Relaxed structures: amorphous SiO2/HfO2 with an oxide layer of 50% Sc and 50% Tl

Each slab has the added oxide between SiO2 below and HfO2 above. Learned potentials melted, quenched and relaxed it. DFT then relaxed only its middle, for up to 12 steps.

A slab (Hf24O104Sc4Si24Tl4), relaxed in r2SCAN:
160
Lattice="10.5 0 0 0 10.5 0 0 0 29" pbc="T T F"
O 7.592 0.254 5.376
O 5.003 0.852 5.366
O 8.409 8.034 5.381
O 10.147 10.115 5.602
O 2.281 0.068 5.652
O 4.732 4.597 5.816
O 7.334 5.437 5.753
O 6.743 2.852 5.922
Si 8.635 9.6 5.903
Si 6.46 1.243 6.036
O 3.147 2.494 6.119
O 2.041 4.934 6.09
Si 3.574 0.929 6.165
O 9.927 5.965 6.186
Si 8.407 6.592 6.212
Si 6.264 4.363 6.371
Si 3.355 4.049 6.504
Si 0.918 10.482 6.551
Si 0.693 5.272 6.957
O 0.814 1.424 7.273
O 8.428 9.501 7.513
O 3.861 0.274 7.64
O 6.341 0.931 7.629
O 0.218 3.897 7.622
O 7.872 6.981 7.704
O 5.873 8.886 7.82
O 0.94 9.397 7.754
O 6.105 4.55 8.003
O 3.555 4.084 8.13
O 1.153 6.205 8.185
Si 7.405 8.448 8.208
Si 5.293 10.36 8.281
Si 0.314 2.493 8.363
O 9.287 2.164 8.756
Si 4.897 4.13 9.044
Si 0.825 9.489 9.38
O 1.242 2.78 9.649
O 4.829 5.633 9.723
Si 0.955 6.416 9.74
O 9.936 10.245 9.697
O 7.559 8.45 9.841
O 4.904 10.128 9.843
Si 9.067 1.101 10.012
O 1.023 7.998 9.982
O 1.884 10.367 10.241
O 7.611 0.462 10.34
O 5.206 3.143 10.274
O 2.039 5.375 10.404
O 10.069 5.88 10.403
Si 1.732 3.812 10.787
Si 7.588 9.503 11.098
Si 5.073 6.2 11.189
O 4.424 7.69 11.204
Si 4.71 9.303 11.234
O 9.51 1.834 11.348
O 2.977 3.114 11.446
O 6.614 6.245 11.74
Si 4.514 3.426 11.77
Si 10.125 5.343 11.938
O 6.175 9.435 11.934
Si 1.93 10.397 11.878
O 0.59 3.987 11.966
O 3.501 9.926 12.128
O 4.452 5.044 12.176
O 8.729 9.268 12.23
O 8.684 4.719 12.301
O 1.597 1.296 12.584
O 0.837 9.371 12.57
O 5.067 2.514 12.923
Si 7.436 5.509 12.942
Sc 10.371 2.144 12.983
O 0.129 6.389 13.008
Si 9.895 9.552 13.397
O 6.65 4.488 13.895
O 9.735 0.574 13.958
O 7.763 6.653 14.069
Tl 2.541 6.633 14.494
Tl 6.704 9.901 14.64
O 9.809 8.573 14.688
Sc 5.595 2.979 14.795
Sc 9.746 6.509 14.812
Tl 2.37 3.078 14.931
Tl 2.703 9.998 14.902
Sc 5.903 6.212 15.077
O 10.039 4.565 15.205
O 4.945 7.918 15.324
O 4.653 1.298 15.387
O 4.582 4.625 15.42
O 0.754 6.918 16.347
O 0.709 2.681 17.022
O 5.99 2.929 17.002
O 6.099 6.231 17.028
O 8.832 6.395 17.022
O 8.683 2.736 17.14
Hf 9.904 4.394 17.139
O 5.966 9.885 17.126
O 0.748 9.985 17.076
O 3.505 6.379 17.234
O 3.483 9.839 17.212
O 8.707 9.923 17.152
O 3.428 2.9 17.255
Hf 10.059 8.258 17.302
Hf 4.763 1.11 17.404
Hf 4.782 8.148 17.386
Hf 4.703 4.599 17.528
Hf 9.992 1.079 17.56
O 0.969 4.756 18.445
Hf 7.478 6.344 18.619
Hf 2.028 2.885 18.667
Hf 7.317 2.884 18.66
Hf 2.115 6.428 18.656
Hf 2.096 9.889 18.68
Hf 7.342 9.85 18.659
O 6.252 8.043 18.805
O 0.934 8.098 18.794
O 6.226 1.155 18.868
O 6.199 4.62 18.936
O 0.911 1.124 19.011
O 8.738 4.601 19.025
O 3.438 1.117 19.09
O 3.472 8.143 19.117
O 8.762 8.106 19.053
O 8.729 1.103 19.152
O 3.404 4.628 19.155
O 2.326 2.87 20.769
O 7.574 2.873 20.78
O 2.323 6.374 20.773
O 7.57 6.375 20.786
O 2.321 9.865 20.769
O 7.569 9.868 20.782
O 4.854 2.869 20.97
O 10.102 2.871 20.974
O 4.853 6.369 20.967
O 10.099 6.371 20.974
O 4.85 9.867 20.975
O 10.098 9.866 20.978
Hf 3.741 1.117 21.252
Hf 8.989 1.118 21.264
Hf 3.739 4.618 21.252
Hf 8.987 4.619 21.267
Hf 3.736 8.117 21.255
Hf 8.983 8.119 21.268
Hf 1.079 2.867 22.358
Hf 6.324 2.867 22.364
Hf 1.074 6.367 22.36
Hf 6.318 6.368 22.367
Hf 1.077 9.865 22.359
Hf 6.323 9.867 22.367
O 2.372 1.115 22.723
O 7.619 1.12 22.735
O 2.372 4.614 22.726
O 7.619 4.615 22.741
O 2.372 8.12 22.733
O 7.619 8.123 22.747
O 5.177 1.119 22.786
O 10.432 1.119 22.787
O 5.176 4.621 22.784
O 10.431 4.621 22.788
O 5.175 8.115 22.786
O 10.43 8.115 22.791

A slab (Hf24O104Sc4Si24Tl4), relaxed in r2SCAN:
160
Lattice="10.5 0 0 0 10.5 0 0 0 29" pbc="T T F"
O 1.678 7.81 5.186
O 2.26 10.498 5.419
O 1.025 2.388 5.628
O 1.518 5.007 5.684
O 9.948 6.637 5.651
O 4.038 8.484 5.838
Si 2.509 8.99 5.944
O 7.526 5.428 5.957
Si 1.042 6.544 5.967
Si 2.102 1.363 6.294
O 3.497 2.172 6.284
O 5.216 6.1 6.318
O 5.687 0.768 6.444
O 5.747 3.474 6.358
Si 0.705 3.779 6.403
O 9.637 4.157 6.377
Si 9.001 5.64 6.505
Si 6.244 4.941 6.804
Si 4.938 7.596 6.846
Si 4.978 2.168 6.898
O 6.199 8.6 7.118
O 2.074 9.091 7.496
O 1.365 6.654 7.566
Si 6.011 10.142 7.585
O 1.629 1.094 7.842
O 0.963 3.523 8.005
O 8.922 6.267 7.997
O 4.189 7.248 8.214
O 7.383 0.137 8.253
O 9.574 1.588 8.302
O 6.573 4.87 8.411
O 4.911 2.234 8.541
Si 1.471 7.997 8.492
Si 0.591 2.062 8.646
O 4.709 10.22 8.611
O 10.448 8.305 8.919
Si 8.236 1.189 9.121
O 7.438 2.583 9.089
Si 9.223 7.24 9.27
Si 4.59 1.011 9.626
Si 6.947 3.964 9.684
Si 3.992 7.384 9.796
O 7.777 7.815 9.796
O 2.432 7.925 9.837
O 0.819 1.978 10.23
O 2.814 3.807 10.329
O 3.289 1.025 10.494
O 5.204 8.239 10.463
O 5.614 3.89 10.59
O 8.157 4.537 10.594
O 4.062 6.005 10.607
O 9.828 6.516 10.585
O 8.453 0.836 10.696
O 5.862 0.953 10.65
Si 4.163 4.447 10.973
Si 6.731 8.102 11.013
Si 1.504 3.189 11.052
O 0.304 4.248 11.155
Si 9.466 5.136 11.349
Si 7.085 0.533 11.582
O 7.155 9.439 11.769
Tl 1.965 10.17 11.753
O 6.766 7.059 12.276
O 1.882 2.681 12.557
O 4.073 4.144 12.555
O 9.206 5.27 12.929
O 7.011 1.175 13.043
Si 2.95 3.498 13.505
Tl 9.1 3.058 13.791
Si 6.215 7.194 13.806
O 4.951 6.192 14.024
Tl 9.74 7.173 14.205
O 2.146 4.681 14.314
O 3.166 8.54 14.344
O 5.821 8.699 14.308
Tl 9.716 0.103 14.697
O 3.572 2.595 14.691
Sc 6.066 1.393 14.787
O 6.626 3.301 14.763
O 7.255 6.486 14.885
Sc 2.982 6.605 14.953
Si 4.449 8.961 15.243
Hf 5.976 4.948 15.42
O 4.623 0.007 15.784
O 7.711 0.885 15.806
Sc 2.322 3.511 16.107
O 0.698 2.235 16.244
O 4.088 5.035 16.176
O 1.421 6.733 16.202
O 4.38 7.705 16.347
O 6.438 5.038 17.441
O 5.928 2.144 17.542
O 9.659 0.09 17.75
O 2.886 2.239 17.654
O 9.414 7.627 17.684
Hf 7.691 0.962 17.759
Hf 0.985 1.105 17.8
O 2.243 4.749 17.815
Hf 4.334 6.183 17.848
O 2.528 10.218 17.773
O 9.619 5.088 17.856
O 6.172 10.113 17.863
Hf 4.403 0.845 17.992
Hf 0.819 6.363 18.019
Hf 7.901 6.354 18.297
O 5.923 7.242 18.533
O 2.904 7.247 18.659
O 8.124 2.595 18.891
O 0.77 2.533 19.205
Sc 6.09 3.508 19.173
Hf 9.595 9.05 19.23
Hf 2.698 3.548 19.359
Hf 9.663 3.811 19.397
O 0.709 7.862 19.44
Hf 2.417 9.015 19.394
Hf 6.285 8.954 19.451
O 4.408 2.284 19.584
O 4.382 4.909 19.555
O 7.995 7.817 19.722
O 4.354 9.972 19.71
O 7.885 5.044 19.829
O 0.838 10.34 19.799
O 7.873 10.347 19.751
O 0.857 5.053 19.878
O 2.613 3.872 21.472
O 6.115 3.872 21.474
O 9.615 3.874 21.475
O 2.615 9.122 21.461
O 6.112 9.125 21.462
O 9.615 9.128 21.46
O 2.614 1.149 21.656
O 6.114 1.149 21.659
O 9.614 1.153 21.657
O 2.615 6.396 21.667
O 6.115 6.397 21.665
O 9.615 6.399 21.655
Hf 0.863 0.034 21.943
Hf 4.363 0.033 21.942
Hf 7.864 0.035 21.942
Hf 0.864 5.282 21.956
Hf 4.364 5.282 21.957
Hf 7.865 5.281 21.957
Hf 2.615 7.871 23.048
Hf 6.115 7.871 23.048
Hf 9.615 7.869 23.042
Hf 2.614 2.615 23.052
Hf 6.114 2.614 23.054
Hf 9.615 2.615 23.055
O 0.865 3.908 23.428
O 4.363 3.908 23.426
O 7.863 3.908 23.43
O 0.863 9.16 23.414
O 4.362 9.162 23.415
O 7.861 9.161 23.411
O 0.864 1.465 23.474
O 4.363 1.466 23.472
O 7.864 1.466 23.476
O 0.86 6.721 23.477
O 4.365 6.721 23.48
O 7.868 6.722 23.477

A slab (Hf24O104Sc4Si24Tl4), relaxed in r2SCAN:
160
Lattice="10.5 0 0 0 10.5 0 0 0 29" pbc="T T F"
O 0.426 2.668 5.243
O 5.72 2.302 5.308
O 3.056 2.138 5.365
O 8.345 2.953 5.396
O 6.562 4.777 5.874
Si 6.883 3.196 6.003
Si 9.728 3.36 6.104
Si 4.426 1.811 6.156
Si 1.737 2.535 6.199
O 10.031 4.957 6.229
O 4.343 6.039 6.198
O 3.531 8.483 6.276
O 1.696 6.511 6.377
O 4.562 0.267 6.532
Si 3.181 6.99 6.778
Si 5.746 5.693 6.923
O 1.871 3.975 6.967
Si 0.891 5.282 7.069
O 1.403 1.349 7.275
O 6.633 6.939 7.411
Si 4.098 9.515 7.399
O 4.299 2.592 7.579
O 6.863 2.815 7.598
O 9.836 2.84 7.658
O 9.449 0.381 8.133
Si 0.095 1.511 8.23
O 5.412 4.876 8.284
O 5.341 8.984 8.288
Si 5.512 3.273 8.398
O 3.284 7.019 8.413
O 7.892 8.933 8.46
O 0.522 5.616 8.607
Si 6.588 8.017 8.615
O 2.936 9.624 8.551
Si 8.658 10.075 9.325
O 0.829 1.716 9.655
Si 4.2 7.04 9.845
O 5.886 7.185 9.846
O 5.463 2.943 9.933
O 4.609 0.432 10.093
Si 3.397 9.869 10.059
Si 0.107 5.35 10.185
O 9.743 9.343 10.227
O 7.657 0.414 10.316
O 9.627 6.631 10.439
O 9.847 3.967 10.717
O 3.786 8.427 10.656
O 3.892 5.806 10.832
Si 4.728 1.856 10.853
Si 1.727 1.572 10.993
O 2.248 -0.001 11.062
O 3.181 2.34 11.12
O 1.406 5.423 11.111
Si 10.178 8.045 11.087
O 1.228 8.089 11.294
Si 7.328 0.947 11.862
O 5.854 1.707 12.005
Si 2.729 5.714 12.019
O 0.677 1.996 12.121
Si 9.858 3.025 12.106
O 8.518 2.041 12.15
Tl 7.411 6.086 12.444
O 9.307 8.095 12.477
Sc 2.521 8.85 12.693
O 7.109 10.212 12.89
O 2.961 6.993 12.974
O 2.714 4.524 13.102
O 4.45 9.522 13.292
O 10.041 3.882 13.434
O 0.867 9.143 13.818
Si 5.968 9.375 13.819
Si 10.147 8.072 13.883
O 6.462 7.796 13.986
O 0.192 6.601 14.289
Tl 4.79 3.593 14.428
Sc 1.165 4.587 14.432
Tl 10.186 0.748 14.917
O 2.251 2.922 15.142
O 9.128 8.396 15.124
O 6.182 9.763 15.406
Tl 3.499 7.355 15.598
O 4.369 1.32 15.899
O 1.881 0.321 15.958
Si 2.778 1.681 16.017
Hf 7.024 7.596 16.034
O 1.343 5.616 16.256
O 8.488 5.96 16.311
O 5.716 6.021 16.412
Sc 10.151 7.067 16.372
Hf 5.304 10.475 17.197
O 5.78 8.442 17.515
O 2.567 1.98 17.616
O 8.176 8.325 17.573
O 0.326 8.847 17.706
O 7.099 0.627 17.837
O 6.992 3.574 17.815
O 10.445 3.69 17.832
O 10.363 0.964 17.86
O 3.501 9.597 17.908
O 3.558 4.356 18.023
Hf 8.678 4.764 18.015
Hf 1.657 0.033 18.072
Hf 1.593 5.015 18.141
Hf 5.476 5.086 18.199
Sc 8.845 10.231 18.234
O 10.187 6.201 18.408
O 4.987 1.38 18.885
O 7.325 6.008 18.9
O 2.083 6.782 19.01
Hf 6.892 2.197 19.34
O 4.955 6.663 19.285
Hf 6.903 7.919 19.256
Hf 10.422 2.349 19.435
Hf 3.439 2.623 19.372
Hf 0.237 7.832 19.429
Hf 3.652 8.161 19.393
O 8.686 1.236 19.709
O 1.739 1.282 19.728
O 5.309 3.718 19.878
O 8.791 3.803 19.857
O 1.673 3.858 19.866
O 8.83 8.863 19.865
O 1.77 9.152 19.87
O 5.353 9.17 19.94
O 0.016 2.647 21.531
O 3.519 2.647 21.528
O 7.026 2.645 21.531
O 0.016 7.899 21.52
O 3.517 7.899 21.521
O 7.021 7.894 21.523
O 0.014 5.173 21.723
O 3.516 5.172 21.724
O 7.019 5.171 21.723
O 0.016 10.425 21.715
O 3.52 10.425 21.717
O 7.019 10.422 21.712
Hf 1.764 4.058 22.014
Hf 5.267 4.06 22.015
Hf 8.766 4.054 22.018
Hf 1.766 9.311 22.001
Hf 5.268 9.308 22.005
Hf 8.767 9.305 22.001
Hf 0.016 1.39 23.11
Hf 3.519 1.394 23.11
Hf 7.02 1.387 23.11
Hf 0.015 6.646 23.107
Hf 3.514 6.647 23.107
Hf 7.017 6.644 23.11
O 1.767 0.244 23.529
O 5.271 0.243 23.533
O 8.765 0.239 23.531
O 1.769 2.685 23.485
O 5.266 2.686 23.485
O 8.768 2.682 23.493
O 1.764 5.497 23.538
O 5.266 5.499 23.537
O 8.764 5.495 23.54
O 1.763 7.938 23.473
O 5.263 7.94 23.479
O 8.767 7.937 23.479

A slab (Hf24O104Sc4Si24Tl4), relaxed in r2SCAN:
160
Lattice="10.5 0 0 0 10.5 0 0 0 29" pbc="T T F"
O 8.34 2.939 5.28
O 9.342 5.638 5.519
O 2.795 9.296 5.71
O 0.24 7.899 5.843
O 4.373 0.968 5.868
O 0.444 3.66 5.878
Si 9.357 4.074 5.966
O 2.63 5.498 5.984
O 7.881 7.636 6.24
O 5.598 9.187 6.29
O 5.832 3.13 6.408
Si 9.432 7.019 6.387
Si 4.148 9.952 6.415
O 2.979 3.093 6.484
Si 1.805 4.212 6.609
O 5.072 6.774 6.577
Si 1.552 8.604 6.582
Si 4.413 2.364 6.716
Si 7.42 2.819 6.688
Si 6.339 7.835 6.854
Si 3.541 6.37 7.032
O 8.438 3.956 7.364
O 2.469 7.542 7.447
O 0.802 9.751 7.446
O 7.462 1.465 7.621
O 9.897 6.681 7.927
O 3.784 10.035 8.008
O 1.189 4.68 8.066
O 4.423 2.023 8.304
O 3.766 5.393 8.307
O 6.7 7.83 8.432
Si 0.62 0.262 8.685
O 9.77 1.144 8.672
O 1.883 1.278 8.686
Si 3.447 0.871 8.869
Si 0.252 5.694 8.927
Si 8.202 1.289 9.076
O 9.626 4.839 9.762
O 7.899 2.659 9.857
O 7.633 0.106 9.972
Si 6.991 7.612 10.002
O 0.66 9.843 10.018
O 1.079 6.322 10.232
O 3.647 0.59 10.426
O 7.318 6.045 10.362
Tl 3.944 5.126 10.462
O 8.207 8.432 10.673
O 5.614 8.034 10.819
Si 8.638 5.301 10.948
Si 7.577 2.62 11.429
Si 8.122 9.97 11.422
Si 0.61 9.639 11.599
O 5.98 2.55 11.662
Si 0.636 6.608 11.81
O 8.193 4.057 11.93
O 9.53 6.271 11.924
Si 3.294 0.451 11.977
O 1.021 8.161 12.044
O 8.233 1.308 12.101
O 9.62 9.89 12.155
O 1.721 0.128 12.31
Si 5.517 8.775 12.253
O 6.905 9.599 12.502
O 4.239 9.741 12.472
O 3.669 1.841 12.709
Si 5.188 2.347 13.059
O 1.29 5.893 13.111
O 5.254 7.681 13.422
Tl 0.427 3.55 13.635
O 5.076 3.888 13.587
O 5.892 1.279 14.038
Tl 8.426 0.864 14.472
Si 4.271 7.652 14.726
O 2.766 8.254 14.735
Si 4.345 4.551 14.848
O 3.765 6.077 14.758
O 2.957 3.71 15.069
Sc 1.447 6.579 15.141
Tl 8.495 6.676 15.091
O 3.268 0.399 15.238
Sc 1.603 9.827 15.437
Sc 5.234 0.098 15.598
O 0.116 5.1 15.689
O 0.275 8.178 15.682
O 0.898 1.248 15.881
O 5.152 8.377 15.886
O 5.376 4.618 16.053
Hf 2.85 2.159 16.227
O 4.917 1.817 16.395
O 6.666 0.011 17.438
O 1.348 3.133 17.527
O 1.375 6.544 17.489
O 1.573 9.787 17.465
O 9.318 3.009 17.672
Hf 0.052 4.845 17.685
O 9.295 6.618 17.701
O 9.464 10.082 17.666
Hf 0.081 1.34 17.779
O 3.964 6.588 17.784
O 3.779 3.101 17.918
Hf 0.141 8.291 17.86
O 4.207 10.135 17.924
Hf 5.103 4.866 17.979
Sc 5.226 8.238 18.044
O 6.519 6.205 18.231
Hf 5.371 1.438 18.342
O 6.385 3.359 18.474
Hf 7.957 10.121 19.103
O 1.523 1.256 19.206
Hf 8.116 2.95 19.328
Hf 2.6 6.578 19.263
Hf 8.06 6.752 19.305
O 6.829 8.461 19.26
Hf 2.721 9.994 19.255
Hf 2.458 3.14 19.384
O 1.338 4.863 19.405
O 1.462 8.284 19.446
O 6.878 1.247 19.683
O 9.375 1.315 19.675
O 8.998 4.831 19.665
O 9.325 8.376 19.667
O 3.965 1.349 19.834
O 3.947 4.833 19.779
O 3.987 8.286 19.757
O 2.835 3.078 21.419
O 8.086 3.078 21.409
O 2.836 6.577 21.42
O 8.087 6.577 21.409
O 2.835 10.079 21.42
O 8.086 10.079 21.41
O 0.113 3.075 21.61
O 5.361 3.073 21.615
O 0.114 6.575 21.608
O 5.361 6.572 21.613
O 0.112 10.073 21.611
O 5.361 10.073 21.615
Hf 4.247 1.324 21.907
Hf 9.5 1.324 21.895
Hf 4.247 4.823 21.906
Hf 9.5 4.824 21.894
Hf 4.249 8.323 21.905
Hf 9.5 8.323 21.894
Hf 1.583 3.073 23.002
Hf 6.837 3.072 22.996
Hf 1.582 6.573 23.002
Hf 6.836 6.572 22.995
Hf 1.583 10.072 23.002
Hf 6.837 10.072 22.997
O 0.436 1.323 23.422
O 2.877 1.327 23.379
O 5.69 1.323 23.427
O 8.13 1.326 23.367
O 0.435 4.825 23.424
O 2.877 4.824 23.378
O 5.689 4.823 23.427
O 8.129 4.825 23.365
O 0.435 8.322 23.424
O 2.877 8.326 23.376
O 5.689 8.322 23.427
O 8.129 8.325 23.364

A slab (Hf24O104Sc4Si24Tl4), relaxed in r2SCAN:
160
Lattice="10.5 0 0 0 10.5 0 0 0 29" pbc="T T F"
O 6.88 1.986 5.3
O 9.453 3.037 5.289
O 0.9 5.006 5.393
O 8.8 5.603 5.514
O 7.811 8.13 5.535
O 8.746 0.333 5.673
O 3.539 5.602 5.691
O 6.226 5.941 5.793
Si 8.409 1.913 5.875
Si 9.922 4.499 5.909
O 1.839 7.519 5.904
O 4.389 0.881 5.952
O 4.967 3.49 5.998
Si 7.684 6.596 6.136
Si 5.539 1.998 6.222
Si 2.026 5.938 6.157
O 10.185 8.838 6.222
O 2.057 10.131 6.204
Si 4.941 5.082 6.309
Si 8.664 9.329 6.283
Si 1.22 8.806 6.646
Si 3.386 0.126 6.993
O 8.416 2.32 7.447
O 10.035 4.465 7.538
O 3.985 9.291 7.679
O 5.978 1.661 7.768
O 1.813 5.718 7.758
O 7.998 6.759 7.75
O 8.048 9.364 7.803
O 4.933 5.23 7.913
O 3.024 1.074 8.237
O 1.68 3.224 8.335
O 1.264 8.725 8.268
Si 0.859 4.606 8.452
O 5.887 7.891 8.462
Si 7.259 2.281 8.562
Si 7.469 8.053 8.602
Si 4.512 8.521 8.98
Si 2.806 2.377 9.128
O 6.717 3.676 9.233
Si 5.222 4.41 9.259
O 4.17 3.19 9.359
O 7.863 1.292 9.723
O 3.631 7.351 9.659
Si 0.806 8.992 9.784
O 10.056 10.041 9.802
O 0.365 5.03 9.921
O 4.6 9.707 10.092
O 7.869 8.111 10.194
Si 9.227 0.764 10.48
O 5.001 5.433 10.465
O 0.422 7.586 10.458
O 2.345 1.966 10.617
O 10.242 2.029 10.581
O 2.014 9.618 10.658
Si 0.761 6.132 11.064
Si 3.874 6.497 11.134
O 2.379 5.794 11.302
Si 3.498 9.474 11.262
Si 1.042 2.084 11.564
Si 7.469 8.109 11.807
O 8.793 0.418 11.99
Tl 6.218 1.343 11.994
O 3.797 8.009 11.99
O 6.902 6.549 12.096
O 6.287 9.157 12.127
O 1.005 3.47 12.352
Tl 8.918 4.201 12.471
O 0.165 5.885 12.508
O 3.851 10.479 12.463
O 1.093 0.904 12.693
O 4.316 5.784 12.72
O 8.606 8.411 12.949
Si 5.853 6.01 13.247
Hf 2.269 4.652 13.352
O 3.404 3.055 13.572
Hf 9.893 10.402 13.621
Sc 5.017 9.034 13.693
Sc 2.92 1.19 13.834
O 0.791 8.932 13.809
O 6.308 4.628 13.943
O 5.892 7.227 14.34
O 2.046 6.494 14.399
O 9.781 1.688 14.598
Si 0.878 7.639 14.762
Sc 7.835 8.152 14.887
O 6.486 9.712 14.905
O 3.971 10.267 15.021
O 1.467 4.19 15.231
O 9.985 6.96 15.328
O 9.17 9.677 15.39
O 1.958 1.241 15.637
Hf 0.518 2.548 15.848
Hf 5.943 4.27 15.851
O 5.767 2.323 16.074
O 1.779 8.094 16.104
Hf 5.593 0.372 16.324
O 4.216 5.149 16.306
O 7.62 5.024 16.534
Hf 2.416 6.018 16.48
Sc 2.524 9.998 16.593
O 7.964 7.804 16.89
Hf 9.169 6.138 17.246
Hf 9.153 9.441 17.367
O 7.223 10.467 17.519
O 0.75 5.555 17.579
O 0.644 10.308 17.554
O 4.165 10.424 17.611
O 10.466 2.844 17.692
O 2.857 7.05 18.176
O 10.041 7.816 18.277
O 9.116 5.131 19.02
Tl 5.479 7.112 19.061
O 9.155 0.013 19.218
Hf 1.207 7.175 19.221
Hf 0.146 3.978 19.355
Hf 7.188 0.239 19.523
Hf 0.587 0.282 19.519
Tl 4.462 3.07 19.457
O 6.644 2.027 20.008
O 1.222 2.096 19.96
O 1.452 5.354 20.034
O 6.665 8.972 20.038
O 1.501 9.057 19.976
O 0.095 0.246 21.645
O 5.346 0.248 21.648
O 0.094 3.741 21.641
O 5.345 3.746 21.649
O 0.093 7.245 21.641
O 5.345 7.246 21.648
O 2.626 0.245 21.84
O 7.875 0.25 21.843
O 2.625 3.748 21.836
O 7.874 3.748 21.842
O 2.624 7.246 21.841
O 7.874 7.249 21.848
Hf 1.51 1.995 22.122
Hf 6.76 1.999 22.132
Hf 1.512 5.494 22.123
Hf 6.762 5.498 22.133
Hf 1.512 8.996 22.124
Hf 6.763 9 22.131
Hf 4.098 0.245 23.232
Hf 9.349 0.248 23.231
Hf 4.096 3.746 23.232
Hf 9.35 3.746 23.23
Hf 4.098 7.245 23.233
Hf 9.352 7.246 23.232
O 0.148 1.997 23.601
O 2.953 1.998 23.648
O 5.395 1.996 23.608
O 0.148 5.494 23.598
O 5.396 5.497 23.607
O 0.148 8.991 23.6
O 5.396 8.995 23.604
O 8.204 1.999 23.656
O 2.953 5.495 23.653
O 8.206 5.497 23.659
O 2.953 8.997 23.654
O 8.206 9.002 23.658

A slab (Hf24O104Sc4Si24Tl4), relaxed in r2SCAN:
160
Lattice="10.5 0 0 0 10.5 0 0 0 29" pbc="T T F"
O 8.882 0.385 5.079
O 0.942 1.291 5.173
O 3.593 0.827 5.306
O 0.524 9.231 5.302
O 6.196 0.616 5.392
O 0.556 6.672 5.534
Si 10.387 0.167 5.659
O 2.601 3.229 5.815
Si 7.65 1.052 5.925
Si 2.325 1.642 5.915
O 7.774 2.646 5.872
O 9.667 4.363 6.031
O 2.803 8.039 6.038
O 5.389 7.23 6.221
Si 1.197 8.036 6.155
Si 4.857 0.524 6.29
O 7.023 5.058 6.295
O 4.294 5.002 6.626
Si 0.125 5.529 6.6
Si 8.195 3.984 6.651
Si 5.708 5.776 6.883
Si 4.173 8.086 6.899
Si 2.924 4.26 7.03
O 4.696 9.592 6.991
O 10.269 0.291 7.27
O 1.544 5.079 7.26
O 7.701 0.554 7.477
O 2.305 1.253 7.519
O 4.858 1.587 7.548
O 9.619 6.216 7.694
O 0.794 8.129 7.752
O 8.339 3.732 8.248
O 8.791 8.791 8.174
Si 8.999 10.402 8.18
Si 3.509 1.893 8.425
O 3.242 3.494 8.435
O 3.883 7.493 8.393
Si 9.894 7.629 8.43
O 5.988 5.991 8.471
Si 5.162 7.056 9.372
O 9.282 0.347 9.701
Si 8.591 3.866 9.842
O 10.223 4.018 9.784
O 3.393 1.501 9.996
O 9.951 7.322 9.986
O 6.106 8.221 10.019
O 2.189 5.311 10.168
O 8.172 2.463 10.667
Si 0.893 4.5 10.733
O 7.87 5.015 10.653
O 4.581 6.313 10.676
O 6.97 0.062 10.929
Si 8.406 0.882 10.955
Si 3.026 2.5 11.235
O 4.054 3.773 11.177
Si 3.449 5.309 11.199
O 1.538 8.091 11.235
O 1.522 3.112 11.323
Si 6.069 9.254 11.291
Si 0.195 7.228 11.411
O 4.558 9.586 11.642
O 0.328 5.601 11.798
Tl 6.446 4.399 12.309
O 9.071 0.548 12.4
Sc 2.966 8.669 12.363
O 3.202 1.719 12.611
O 9.662 7.708 12.55
O 3.104 5.702 12.694
O 6.77 8.711 12.763
Sc 8.972 9.296 13.439
O 4.712 7.347 13.513
Tl 6.068 1.227 13.68
Tl 9.012 5.535 13.711
O 1.892 7.472 13.82
O 2.489 10.083 13.778
Si 2.536 1.2 13.997
Si 3.294 6.593 14.177
Si 6.034 8.1 14.171
O 1.1 1.8 14.451
O 10.44 9.736 14.728
Sc 9.576 1.193 14.916
O 7.154 7.164 14.899
O 7.968 10.366 14.864
O 8.231 2.742 15.043
O 3.707 1.49 15.077
O 3.414 5.232 15.094
Sc 1.713 8.96 15.241
O 5.648 9.202 15.305
Tl 1.036 4.147 15.36
O 3.415 7.759 15.468
O 5.488 3.38 16.781
Hf 7.477 9.946 16.777
O 8.884 1.157 16.918
Hf 4.299 1.601 16.947
Hf 7.502 2.87 16.862
O 8.786 8.278 16.915
O 6.239 1.032 17.032
O 8.276 4.839 17.025
Hf 4.05 4.881 16.975
O 5.466 6.277 16.988
Hf 7.418 6.746 17.043
O 3.066 9.948 17.004
O 2.834 3.114 17.138
Hf 4.408 8.188 17.1
O 2.864 6.525 17.458
O 6.341 8.499 17.667
O 0.313 10.014 18.016
O 0.13 3.062 18.062
O 0.083 6.512 18.183
Hf 9.628 4.768 18.718
Hf 9.768 8.355 18.742
Hf 9.803 1.234 18.759
O 3.764 1.282 18.882
O 8.187 2.946 18.949
Hf 2.253 10.027 18.936
O 3.695 4.679 19.023
O 8.131 6.563 19.034
O 3.759 8.411 19.021
O 8.338 10.06 19.009
Hf 2.108 3.067 19.054
Hf 2.011 6.509 19.19
O 1.247 1.272 19.515
O 1.109 4.739 19.615
O 1.212 8.336 19.573
O 5.691 3.032 20.276
O 5.668 6.534 20.296
O 5.706 10.053 20.292
O 9.14 1.305 20.729
O 9.098 4.758 20.697
O 9.131 8.273 20.724
Hf 4.726 1.285 20.828
Hf 4.731 4.779 20.827
Hf 4.748 8.303 20.84
O 3.212 10.084 20.846
O 3.205 2.987 20.853
O 3.225 6.544 20.867
Hf 7.625 3.037 21.1
Hf 7.625 6.54 21.099
Hf 7.625 10.038 21.103
O 6.735 1.288 21.725
O 6.737 4.788 21.718
O 6.735 8.288 21.726
O 0.711 3.028 21.756
O 0.71 6.533 21.759
O 0.709 10.032 21.767
Hf 10.147 1.286 22.472
Hf 10.149 4.786 22.459
Hf 10.147 8.286 22.468
O 3.788 1.284 22.645
O 3.79 4.788 22.644
Hf 2.461 3.033 22.692
Hf 2.462 6.534 22.694
O 3.792 8.286 22.656
Hf 2.462 10.031 22.698
O 8.933 3.035 22.819
O 8.931 6.53 22.815
O 8.931 10.032 22.825
O 1.422 1.286 23.541
O 1.422 4.781 23.532
O 1.421 8.28 23.539
